Relaxed structures from a DFT study of the ligand transfer F* + SiCl3(CH3) → Cl* + SiFCl2(CH3), which hands Cl to a top Al atom (originally bonded to 2 O and 2 F) on amorphous Al2O3 with 7.2 F per nm²

They can include metastable forms and reference structures, such as a clean host or a free molecule. Learned potentials proposed many of the starting structures, and made any amorphous part.

A slab (Al36CCl3F8H9O53Si), relaxed in r2SCAN+rVV10 with the first 52 atoms held:
111
Lattice="10.3634 0 0 -0.0736 10.699 0 0 0 27.5" pbc="T T F"
H 0.559 4.656 6
H 9.607 0.713 6.199
H 5.632 10.403 6.731
O 0.467 5.129 6.829
O 9.748 10.666 6.761
H 9.216 6.821 7.071
O 5.081 10.394 7.52
H 5.85 3.325 7.611
H 1.074 0.032 7.696
O 8.667 6.339 7.703
O 9.895 2.857 7.856
O 7.309 9.059 7.923
O 7.394 1.112 8.008
O 5.21 2.731 8.013
O 2.407 3.369 8.13
Al 9.449 4.684 8.081
Al 1.776 5.05 8.104
O 2.843 6.349 8.106
Al 8.641 10.293 8.097
O 1.708 0.529 8.281
Al 1.059 2.227 8.485
Al 5.694 1.061 8.626
O 7.882 4.029 8.639
O 9.609 8.793 8.656
Al 8.473 2.212 8.85
Al 5.698 9.097 8.78
Al 8.071 7.672 8.858
O 3.776 9.044 9.201
Al 3.864 3.176 9.336
O 0.419 4.942 9.326
O 9.387 0.712 9.424
Al 3.141 7.388 9.432
O 4.031 1.361 9.509
O 6.329 7.542 9.528
Al 2.936 10.63 9.5
O 5.972 10.427 9.972
Al 6.879 4.149 10.114
O 0.801 2.328 10.245
O 5.134 4.168 10.174
Al 10.305 8.272 10.16
O 1.593 7.613 10.329
O 9.011 7.104 10.36
O 7.605 2.534 10.503
O 2.728 4.054 10.619
Al 0.226 0.58 10.739
O 4.096 6.629 10.674
Al 0.954 4.024 10.781
O 1.936 10.629 10.955
O 7.274 5.504 11.122
Al 5.875 6.843 11.183
O 9.971 9.604 11.252
Al 4.009 4.947 11.604
Al 5.91 10.122 11.649
Al 8.883 5.896 11.696
O 10.035 4.5 11.906
Al 1.991 7.336 12.034
Al 8.097 1.859 12.08
O 9.798 1.275 12.248
O 6.329 8.452 12.201
O 2.371 5.74 12.415
O 6.958 0.583 12.547
O 5.289 5.871 12.576
O 4.437 10.581 12.574
O 0.323 7.5 12.706
Al 2.591 10.452 12.687
Al 10.046 9.18 12.933
O 2.833 8.542 13.029
O 8.038 3.18 13.235
O 3.72 3.937 13.172
O 2.321 1.517 13.271
O 8.703 5.901 13.525
O 0.95 10.205 13.55
Al 0.555 1.231 13.686
Al 9.622 4.158 13.752
Al 5.528 0.527 13.934
Al 7.022 8.538 13.895
O 8.751 8.635 13.914
Al 2.444 4.943 14.025
O 5.485 2.271 14.108
Al 3.638 2.438 14.095
Al 5.217 5.903 14.288
Al 10.173 6.794 14.311
O 0.697 5.226 14.381
O 0.009 2.652 14.542
Al 6.932 3.135 14.636
Al 2.884 7.914 14.699
O 3.527 6.262 14.774
O 6.493 7.119 14.784
O 6.526 10.059 14.78
F 9.513 0.29 15.025
F 3.995 0.733 14.957
O 6.245 4.703 15.052
Al 7.721 5.798 15.22
F 1.185 7.728 15.16
F 2.737 3.474 15.266
O 8.667 4.268 15.455
Al 7.923 0.128 15.723
O 7.703 1.891 15.737
F 3.709 8.905 15.716
F 9.137 6.811 15.777
Al 9.314 2.721 15.985
H 5.461 8.537 17.203
F 8.001 10.042 17.16
F 9.995 2.383 17.436
Cl 4.114 5.521 17.914
Cl 7.404 5.811 17.873
C 5.534 8.392 18.281
H 6.419 8.915 18.646
Si 5.647 6.616 18.68
H 4.64 8.814 18.744
Cl 5.788 6.258 20.671

A slab (Al36CCl3F8H9O53Si), relaxed in r2SCAN+rVV10 with the first 52 atoms held:
111
Lattice="10.3634 0 0 -0.0736 10.699 0 0 0 27.5" pbc="T T F"
H 0.559 4.656 6
H 9.607 0.713 6.199
H 5.632 10.403 6.731
O 0.467 5.129 6.829
O 9.748 10.666 6.761
H 9.216 6.821 7.071
O 5.081 10.394 7.52
H 5.85 3.325 7.611
H 1.074 0.032 7.696
O 8.667 6.339 7.703
O 9.895 2.857 7.856
O 7.309 9.059 7.923
O 7.394 1.112 8.008
O 5.21 2.731 8.013
O 2.407 3.369 8.13
Al 9.449 4.684 8.081
Al 1.776 5.05 8.104
O 2.843 6.349 8.106
Al 8.641 10.293 8.097
O 1.708 0.529 8.281
Al 1.059 2.227 8.485
Al 5.694 1.061 8.626
O 7.882 4.029 8.639
O 9.609 8.793 8.656
Al 8.473 2.212 8.85
Al 5.698 9.097 8.78
Al 8.071 7.672 8.858
O 3.776 9.044 9.201
Al 3.864 3.176 9.336
O 0.419 4.942 9.326
O 9.387 0.712 9.424
Al 3.141 7.388 9.432
O 4.031 1.361 9.509
O 6.329 7.542 9.528
Al 2.936 10.63 9.5
O 5.972 10.427 9.972
Al 6.879 4.149 10.114
O 0.801 2.328 10.245
O 5.134 4.168 10.174
Al 10.305 8.272 10.16
O 1.593 7.613 10.329
O 9.011 7.104 10.36
O 7.605 2.534 10.503
O 2.728 4.054 10.619
Al 0.226 0.58 10.739
O 4.096 6.629 10.674
Al 0.954 4.024 10.781
O 1.936 10.629 10.955
O 7.274 5.504 11.122
Al 5.875 6.843 11.183
O 9.971 9.604 11.252
Al 4.009 4.947 11.604
Al 5.91 10.12 11.647
Al 8.884 5.896 11.698
O 10.038 4.501 11.908
Al 1.995 7.341 12.036
Al 8.095 1.86 12.079
O 9.795 1.276 12.245
O 6.329 8.451 12.196
O 2.379 5.747 12.424
O 6.955 0.586 12.541
O 5.289 5.868 12.576
O 4.435 10.579 12.567
O 0.327 7.502 12.706
Al 2.591 10.45 12.688
Al 10.045 9.181 12.933
O 2.834 8.543 13.039
O 8.036 3.183 13.235
O 3.717 3.938 13.171
O 2.319 1.518 13.26
O 8.711 5.896 13.531
O 0.946 10.208 13.553
Al 0.559 1.236 13.675
Al 9.623 4.158 13.756
Al 5.522 0.527 13.926
Al 7.023 8.537 13.891
O 8.754 8.626 13.913
Al 2.45 4.946 14.032
O 5.478 2.272 14.093
Al 3.634 2.437 14.089
Al 5.225 5.907 14.287
Al 10.18 6.793 14.308
O 0.701 5.224 14.385
O 0.005 2.647 14.537
Al 6.92 3.136 14.627
Al 2.896 7.915 14.711
O 3.537 6.257 14.797
O 6.506 7.112 14.765
O 6.518 10.057 14.764
F 3.988 0.736 14.948
F 9.483 0.278 15.032
O 6.242 4.702 15.064
Al 7.727 5.795 15.23
F 1.19 7.725 15.165
F 2.734 3.469 15.265
O 8.671 4.262 15.463
Al 7.891 0.134 15.725
O 7.678 1.895 15.729
F 3.712 8.909 15.729
F 9.148 6.817 15.784
Al 9.301 2.698 15.973
F 7.933 10.054 17.169
F 9.981 2.212 17.387
Cl 7.134 5.983 17.778
H 9.597 8.408 17.984
Cl 10.317 5.147 18.372
Si 8.811 6.346 19.004
C 9.283 8.107 18.982
H 8.45 8.745 19.276
H 10.112 8.25 19.679
Cl 8.193 5.733 20.839

A slab (Al36CCl3F8H9O53Si), relaxed in r2SCAN+rVV10 with the first 52 atoms held:
111
Lattice="10.3634 0 0 -0.0736 10.699 0 0 0 27.5" pbc="T T F"
H 0.559 4.656 6
H 9.607 0.713 6.199
H 5.632 10.403 6.731
O 0.467 5.129 6.829
O 9.748 10.666 6.761
H 9.216 6.821 7.071
O 5.081 10.394 7.52
H 5.85 3.325 7.611
H 1.074 0.032 7.696
O 8.667 6.339 7.703
O 9.895 2.857 7.856
O 7.309 9.059 7.923
O 7.394 1.112 8.008
O 5.21 2.731 8.013
O 2.407 3.369 8.13
Al 9.449 4.684 8.081
Al 1.776 5.05 8.104
O 2.843 6.349 8.106
Al 8.641 10.293 8.097
O 1.708 0.529 8.281
Al 1.059 2.227 8.485
Al 5.694 1.061 8.626
O 7.882 4.029 8.639
O 9.609 8.793 8.656
Al 8.473 2.212 8.85
Al 5.698 9.097 8.78
Al 8.071 7.672 8.858
O 3.776 9.044 9.201
Al 3.864 3.176 9.336
O 0.419 4.942 9.326
O 9.387 0.712 9.424
Al 3.141 7.388 9.432
O 4.031 1.361 9.509
O 6.329 7.542 9.528
Al 2.936 10.63 9.5
O 5.972 10.427 9.972
Al 6.879 4.149 10.114
O 0.801 2.328 10.245
O 5.134 4.168 10.174
Al 10.305 8.272 10.16
O 1.593 7.613 10.329
O 9.011 7.104 10.36
O 7.605 2.534 10.503
O 2.728 4.054 10.619
Al 0.226 0.58 10.739
O 4.096 6.629 10.674
Al 0.954 4.024 10.781
O 1.936 10.629 10.955
O 7.274 5.504 11.122
Al 5.875 6.843 11.183
O 9.971 9.604 11.252
Al 4.009 4.947 11.604
Al 5.912 10.12 11.649
Al 8.89 5.891 11.678
O 10.031 4.49 11.903
Al 1.988 7.331 12.038
Al 8.093 1.861 12.083
O 9.797 1.286 12.238
O 6.343 8.452 12.196
O 2.36 5.729 12.415
O 6.958 0.581 12.544
O 5.284 5.873 12.575
O 4.438 10.572 12.578
O 0.317 7.491 12.696
Al 2.591 10.452 12.69
Al 10.05 9.174 12.931
O 2.827 8.532 13.043
O 8.028 3.173 13.25
O 3.731 3.957 13.199
O 2.316 1.518 13.277
O 8.688 5.892 13.496
O 0.954 10.201 13.542
Al 0.536 1.227 13.687
Al 9.62 4.151 13.745
Al 5.529 0.52 13.938
Al 7.029 8.531 13.894
O 8.775 8.568 13.924
Al 2.412 4.947 14.034
O 5.485 2.264 14.111
Al 3.633 2.444 14.105
Al 5.175 5.892 14.285
Al 10.123 6.828 14.318
O 0.66 5.25 14.382
O 0.006 2.659 14.55
Al 6.927 3.12 14.669
O 6.475 7.104 14.746
Al 2.85 7.921 14.723
O 3.496 6.264 14.799
O 6.541 10.051 14.769
F 9.472 0.299 14.872
F 3.991 0.728 14.958
O 6.226 4.704 15.056
Al 7.703 5.781 15.085
F 2.66 3.471 15.239
F 1.136 7.741 15.167
O 8.625 4.265 15.45
Al 7.94 0.113 15.713
O 7.725 1.875 15.761
F 9.046 6.765 15.791
F 3.628 8.932 15.755
Al 9.311 2.743 15.993
H 2.594 0.516 16.907
F 8.24 9.925 17.041
F 10.032 2.429 17.433
Cl 4.84 3.085 17.494
C 2.53 0.88 17.934
H 1.812 1.699 17.994
Cl 5.514 10.658 18.169
Si 4.189 1.407 18.5
H 2.179 0.063 18.568
Cl 4.189 1.866 20.482
